Relaxed surfaces of HfS2 (P63/mmc)

Miller indices refer to the conventional cell with roughly a = 3.5 Å, c = 12.3 Å. A slab's termination, or an adsorbate's site, needn't be the most stable one. Unless it was free, the lattice is the bulk crystal's, which may come from another functional.

A (0001) slab (2 Hf and 4 S atoms), relaxed in r2SCAN+D4:
6
Lattice="3.5291 0 0 -1.7645 3.0562 0 0 0 24.4193" pbc="T T F"
S 1.765 1.019 7.5
Hf 0 2.037 9.054
S 1.765 1.019 10.608
S 0 2.037 13.811
Hf 1.765 1.019 15.365
S 0 2.037 16.919
